Relaxed point defects in CaNb2O6 (P21/c)

Each is one defect in a periodic cell, named by the atoms that it adds and removes. Nearby atoms may have rearranged, and its site needn't be the most stable one. Unless it was free, the lattice is the bulk crystal's, which may come from another functional.

One interstitial H atom (Ca8HNb16O48, charge +1), loosely relaxed in r2SCAN:
73
Lattice="7.524 -5.348 0.0004 7.524 5.348 0.0004 -0.042 0 11.1238" pbc="T T T"
Ca 9.402 -2.426 0.34
O 4.095 -1.273 0.293
O 7.204 -1.245 0.281
O 11.601 -1.249 0.299
O 7.198 4.089 0.286
Ca 9.405 2.861 0.47
O 5.632 0.937 1.366
O 13.201 0.936 1.359
Nb 7.535 -5.223 1.577
O 1.894 -0.331 1.625
O 9.419 -0.302 1.618
Nb 3.91 0.143 1.575
Nb 7.551 0.147 1.583
Nb 11.432 0.184 1.583
O 7.996 2.02 2.32
O 10.783 1.995 2.328
O 8.139 -3.369 2.38
O 3.105 1.954 2.405
H 9.59 -3.489 2.506
O 4.255 -0.685 3.24
O 7.037 -0.658 3.227
O 11.791 -0.652 3.245
O 7.026 4.687 3.233
O 5.636 -2.984 3.908
O 5.596 2.346 3.888
Nb 3.614 -2.498 3.976
Nb 7.488 -2.5 4.007
Nb 7.5 2.828 3.96
Nb 11.211 -2.403 4.142
O 9.4 -1.761 4.212
O 9.372 3.584 4.211
Ca 5.624 0.212 5.09
Ca 13.182 0.238 5.106
O 7.838 -3.915 5.285
O 3.428 1.431 5.304
O 7.815 1.434 5.267
O 10.968 1.425 5.269
O 4.066 -1.434 5.849
O 7.197 -1.442 5.834
O 7.172 3.908 5.838
O 11.605 -1.433 5.87
Ca 1.864 -0.226 6.023
Ca 9.381 -0.198 6.041
O 5.649 -3.591 6.913
O 5.627 1.748 6.913
Nb 7.523 2.522 7.145
Nb 11.406 2.489 7.14
Nb 7.534 -2.84 7.165
O 9.406 -2.361 7.192
Nb 3.866 2.431 7.215
O 9.396 2.972 7.181
O 7.997 -4.697 7.893
O 3.224 0.661 7.91
O 7.971 0.65 7.875
O 10.771 0.671 7.878
O 4.237 -2.013 8.801
O 7.024 -2.027 8.803
O 11.747 -2.018 8.828
O 7.009 3.317 8.794
Nb 11.132 -0.168 9.534
Nb 7.463 -0.148 9.52
O 5.586 0.301 9.491
O 13.13 0.293 9.486
Nb 7.48 5.174 9.527
Nb 3.595 -0.221 9.565
O 1.832 -0.951 9.782
O 9.359 -0.896 9.75
Ca 5.624 -2.905 10.649
Ca 5.603 2.451 10.664
O 7.815 -4.128 10.842
O 7.795 1.234 10.839
O 10.948 1.243 10.835
O 3.4 1.217 10.855

One interstitial H atom (Ca8HNb16O48, atomic moments summing to 0.6 μB), loosely relaxed in r2SCAN:
73
Lattice="7.524 -5.348 0.0004 7.524 5.348 0.0004 -0.042 0 11.1238" pbc="T T T"
O 11.554 -1.276 0.236
O 4.076 -1.249 0.293
O 7.201 -1.246 0.285
O 7.223 4.095 0.263
Ca 9.391 -2.478 0.454
Ca 9.423 2.868 0.47
O 5.657 0.917 1.342
O 13.186 0.957 1.342
Nb 7.527 -5.209 1.584
O 1.882 -0.298 1.616
O 9.425 -0.314 1.617
Nb 7.555 0.15 1.584
Nb 11.461 0.127 1.574
Nb 3.891 0.191 1.577
H 13.033 -1.401 1.854
O 8.004 -3.34 2.321
O 3.266 2.016 2.323
O 7.994 2.025 2.321
O 10.796 1.965 2.322
O 4.237 -0.679 3.227
O 7.03 -0.663 3.227
O 11.673 -0.61 3.326
O 7.068 4.726 3.272
O 5.614 -2.988 3.943
O 5.613 2.402 3.925
Nb 3.632 -2.514 3.956
Nb 7.505 -2.527 3.961
Nb 11.141 -2.496 3.993
Nb 7.518 2.83 3.979
O 9.362 -1.77 4.225
O 9.382 3.584 4.209
Ca 5.621 0.201 5.074
Ca 13.144 0.2 5.122
O 7.825 -3.917 5.278
O 3.415 1.418 5.264
O 7.829 1.423 5.263
O 10.939 1.434 5.277
O 11.584 -1.45 5.865
O 4.062 -1.433 5.852
O 7.173 -1.439 5.85
O 7.175 3.898 5.85
Ca 1.855 -0.228 6.024
Ca 9.388 -0.225 6.027
O 5.628 -3.604 6.915
O 5.629 1.729 6.899
Nb 7.504 -2.837 7.143
Nb 11.381 2.49 7.132
O 9.391 -2.38 7.188
Nb 3.858 2.465 7.15
Nb 7.503 2.497 7.154
O 9.385 2.972 7.186
O 7.981 -4.707 7.882
O 3.233 0.649 7.884
O 7.977 0.638 7.881
O 10.754 0.663 7.876
O 4.219 -2.019 8.8
O 7.006 -2.036 8.798
O 11.751 -2.018 8.791
O 7.002 3.31 8.793
Nb 3.594 -0.205 9.54
Nb 7.476 -0.173 9.531
Nb 11.115 -0.194 9.524
O 5.592 0.291 9.495
O 13.116 0.286 9.49
Nb 7.477 5.18 9.524
O 1.827 -0.942 9.768
O 9.346 -0.937 9.756
Ca 5.597 -2.884 10.637
Ca 5.602 2.437 10.637
O 7.805 -4.123 10.833
O 3.398 1.23 10.828
O 7.813 1.227 10.832
O 10.936 1.214 10.842

One interstitial H atom (Ca16HNb32O96, charge -1), loosely relaxed in r2SCAN:
145
Lattice="7.524 -10.6961 0.0004 -7.524 -10.6961 -0.0004 -7.482 0 -11.1242" pbc="T T T"
O -10.958 -11.969 -10.904
O -7.759 -11.961 -10.927
O -7.814 -17.278 -10.817
O -3.431 -11.949 -10.839
O -10.931 -6.585 -10.835
O -7.807 -6.581 -10.839
O -3.401 -6.585 -10.814
O -7.791 -1.245 -10.841
Ca -5.612 -13.122 -10.659
Ca -5.599 -2.443 -10.663
Ca -5.569 -18.538 -10.626
Ca -5.634 -7.846 -10.629
O -9.354 -15.099 -9.78
O -1.857 -9.829 -9.769
O -9.336 -9.451 -9.79
O -9.351 -4.413 -9.78
Nb -10.934 -10.574 -9.552
O -5.593 -16.345 -9.488
Nb -7.461 -15.868 -9.537
Nb -3.588 -15.849 -9.541
O -13.085 -10.991 -9.509
O -5.658 -10.972 -9.522
Nb -7.684 -10.586 -9.54
Nb -3.671 -10.525 -9.541
Nb 0.094 -10.548 -9.534
O -5.593 -5.648 -9.487
Nb -7.465 -5.188 -9.533
Nb -3.591 -5.139 -9.545
H -9.336 -11.561 -9.4
O -7.011 -19.362 -8.803
O -7.018 -13.99 -8.791
O -4.232 -14.043 -8.795
O -11.707 -8.738 -8.775
O -7.024 -8.709 -8.772
O -4.224 -8.673 -8.797
O -7.002 -3.325 -8.797
O -4.216 -3.314 -8.79
O -7.976 -16.677 -7.891
O -3.234 -16.724 -7.9
O -3.257 -11.374 -7.885
O -0.441 -11.354 -7.886
O -7.978 -6.007 -7.897
O -3.233 -5.999 -7.891
O -10.849 -11.287 -7.771
O -7.871 -11.269 -7.749
Nb -3.86 -18.555 -7.159
O -1.867 -13.689 -7.193
O -9.389 -13.627 -7.194
Nb 0.007 -13.214 -7.151
O -1.863 -8.308 -7.193
Nb -7.5 -7.88 -7.161
Nb -3.866 -7.818 -7.151
Nb 0.017 -7.849 -7.159
Nb -7.506 -13.178 -7.137
Nb -3.862 -13.185 -7.142
O -9.386 -8.321 -7.144
Nb -3.87 -2.451 -7.133
O -5.623 -17.788 -6.917
O -5.615 -12.46 -6.872
O -5.63 -7.079 -6.907
O -5.647 -1.761 -6.879
Ca -1.858 -10.482 -6.054
Ca -1.857 -15.849 -6.039
Ca -9.38 -10.476 -5.979
Ca -1.855 -5.118 -6.043
O -4.055 -14.625 -5.854
O 0.348 -14.619 -5.853
O -4.06 -9.256 -5.865
O 0.353 -9.253 -5.862
O -4.049 -3.904 -5.855
O -4.065 -19.95 -5.83
O -7.181 -14.597 -5.846
O -7.161 -9.245 -5.822
O -3.419 -17.464 -5.254
O -3.407 -12.136 -5.266
O -0.317 -12.14 -5.275
O -7.825 -6.768 -5.254
O -3.416 -6.768 -5.276
O -0.301 -6.775 -5.284
O -7.833 -12.13 -5.236
O -3.42 -1.427 -5.239
Ca -5.616 -16.257 -5.102
Ca -5.62 -10.907 -5.087
Ca 1.906 -10.908 -5.087
Ca -5.618 -5.554 -5.093
O -1.844 -19.635 -4.198
O -1.847 -14.328 -4.22
O -1.847 -8.948 -4.228
O -1.846 -3.619 -4.209
Nb -3.604 -18.895 -3.98
Nb -3.601 -13.576 -3.985
Nb -7.481 -13.536 -3.96
Nb 0.037 -13.54 -3.978
Nb -7.481 -8.164 -3.969
Nb -3.608 -8.21 -3.997
Nb 0.045 -8.178 -3.986
Nb -3.605 -2.874 -3.974
O -5.609 -13.077 -3.931
O 1.91 -13.08 -3.937
O -5.607 -7.702 -3.927
O 1.91 -7.702 -3.928
O 0.509 -10.036 -3.256
O -4.249 -15.384 -3.221
O 0.498 -15.405 -3.22
O -7.027 -10.038 -3.227
O -4.253 -10.014 -3.248
O 3.284 -10.016 -3.233
O -4.257 -4.683 -3.23
O 0.507 -4.709 -3.231
O -0.484 -12.723 -2.353
O -3.253 -18.052 -2.308
O -0.479 -18.076 -2.307
O -3.253 -12.702 -2.346
O 4.276 -12.704 -2.326
O -0.474 -7.361 -2.348
O -3.262 -7.338 -2.347
O -0.478 -2.031 -2.32
O -1.889 -10.402 -1.66
Nb -3.902 -16.252 -1.572
Nb -0.023 -16.216 -1.581
O -1.891 -15.745 -1.621
Nb -7.539 -10.853 -1.587
Nb -3.897 -10.881 -1.591
Nb 3.631 -10.885 -1.582
Nb -0.006 -10.844 -1.6
O 5.636 -10.393 -1.628
Nb -3.91 -5.536 -1.573
Nb -0.015 -5.501 -1.584
O -1.891 -5.05 -1.618
O -5.659 -11.625 -1.375
O 1.877 -11.63 -1.393
O 1.868 -16.989 -1.327
O 1.864 -6.293 -1.329
Ca -1.884 -8.185 -0.554
Ca -1.879 -13.591 -0.492
Ca -1.885 -2.878 -0.465
Ca -1.888 -18.954 -0.423
O 0.329 -20.153 -0.284
O -4.088 -14.805 -0.291
O 0.331 -14.809 -0.286
O 3.435 -14.796 -0.294
O -4.041 -9.472 -0.289
O 0.294 -9.464 -0.301
O 3.431 -9.451 -0.301
O 0.332 -4.105 -0.289
